Relaxed structures: Im-3m Mo(110) on P6/mmm TaB2(10-11)

4 cells of Mo(110) on 2 of TaB2(10-11), with [001] along [1-210]; the film is strained by −2.1% and −4.5% in the plane and +2.5% along its normal. The learned potential PET-MAD placed the film on the substrate, for up to three pairs of terminations. DFT then relaxed up to 6 Å on each side of the interface, with the rest of the substrate held and the rest of the film rigid, and the same atoms of each slab alone.

The interface (24 B, 24 Mo and 12 Ta atoms), relaxed in r2SCAN+rVV10:
60
Lattice="3.082 0 0 0 8.5047 0 0 0 38.4" pbc="T T F"
B 0.002 1.838 7.035
B 1.543 6.091 7.035
B 1.542 2.491 7.31
B 0.001 6.744 7.31
Ta 1.542 0.058 7.441
Ta 0.001 4.311 7.441
B 1.542 3.587 9.076
B 0.001 7.839 9.076
Ta 0.002 1.771 9.431
Ta 1.542 6.023 9.431
B 0 4.177 9.755
B 1.541 8.43 9.755
B 1.541 1.073 11.146
B 0 5.325 11.146
Ta 1.541 3.482 11.488
Ta 0 7.734 11.488
B 0 1.632 11.837
B 1.541 5.884 11.837
B 0 2.749 13.222
B 1.541 7.001 13.222
Ta 0 5.169 13.541
Ta 1.541 0.905 13.566
B 1.541 3.295 13.92
B 0 7.568 13.93
B 0 0.199 15.304
B 1.541 4.448 15.253
Ta 0 2.562 15.674
Ta 1.541 6.849 15.657
B 0 5.008 15.95
B 1.541 0.744 16.035
B 3.082 6.111 17.392
B 1.541 1.891 17.509
Ta 1.541 4.306 17.553
Ta 3.082 0.019 17.707
B 1.54 6.649 18.142
B 0 2.494 18.185
Mo 3.082 5.681 19.747
Mo 1.538 3.44 20.102
Mo 3.08 1.365 20.226
Mo 1.539 7.824 20.157
Mo 3.08 3.551 22.349
Mo 1.539 5.62 22.289
Mo 1.539 1.377 22.439
Mo 3.08 7.708 22.396
Mo 3.08 1.374 24.667
Mo 1.54 3.503 24.652
Mo 3.08 5.619 24.655
Mo 1.54 7.739 24.656
Mo 1.539 1.373 26.93
Mo 3.08 3.5 26.93
Mo 1.539 5.626 26.93
Mo 3.08 7.752 26.93
Mo 0 1.373 29.205
Mo 1.541 3.499 29.205
Mo 0 5.625 29.205
Mo 1.541 7.751 29.205
Mo 1.541 1.371 31.425
Mo 0 3.497 31.425
Mo 1.541 5.623 31.425
Mo 0 7.749 31.425

The slab of P6/mmm TaB2(10-11) alone (24 B and 12 Ta atoms), relaxed in r2SCAN+rVV10:
36
Lattice="3.082 0 0 0 8.5047 0 0 0 24" pbc="T T F"
B 0.002 1.838 6.505
B 1.543 6.091 6.505
B 1.542 2.491 6.78
B 0.001 6.744 6.78
Ta 1.542 0.058 6.91
Ta 0.001 4.311 6.91
B 1.542 3.587 8.546
B 0.001 7.839 8.546
Ta 0.002 1.771 8.901
Ta 1.542 6.023 8.901
B 0 4.177 9.225
B 1.541 8.43 9.225
B 1.541 1.073 10.616
B 0 5.325 10.616
Ta 1.541 3.482 10.958
Ta 0 7.734 10.958
B 0 1.632 11.307
B 1.541 5.884 11.307
B 0 2.749 12.692
B 1.541 7.001 12.692
Ta 1.541 0.897 13.033
Ta 0 5.15 13.033
B 1.541 3.308 13.397
B 0 7.561 13.397
B 0 0.21 14.778
B 1.541 4.462 14.778
Ta 0 2.624 15.092
Ta 1.541 6.876 15.092
B 1.541 0.801 15.454
B 0 5.053 15.454
Ta 0 0.089 17.084
Ta 1.541 4.342 17.084
B 1.541 1.909 17.208
B 0 6.161 17.208
B 0 2.537 17.511
B 1.541 6.789 17.511

The strained slab of Im-3m Mo(110) alone (24 Mo atoms), relaxed in r2SCAN+rVV10:
24
Lattice="3.082 0 0 0 8.5047 0 0 0 25.6" pbc="T T F"
Mo 3.08 1.336 7.171
Mo 1.539 3.462 7.171
Mo 3.08 5.588 7.171
Mo 1.539 7.714 7.171
Mo 1.54 1.338 9.391
Mo 3.081 3.464 9.391
Mo 1.54 5.59 9.391
Mo 3.081 7.716 9.391
Mo 3.079 1.338 11.666
Mo 1.538 3.465 11.666
Mo 3.079 5.591 11.666
Mo 1.538 7.717 11.666
Mo 1.537 1.339 13.934
Mo 3.078 3.465 13.934
Mo 1.537 5.591 13.934
Mo 3.078 7.718 13.934
Mo 3.08 1.339 16.209
Mo 1.539 3.465 16.209
Mo 3.08 5.591 16.209
Mo 1.539 7.717 16.209
Mo 1.539 1.337 18.429
Mo 3.08 3.463 18.429
Mo 1.539 5.589 18.429
Mo 3.08 7.715 18.429
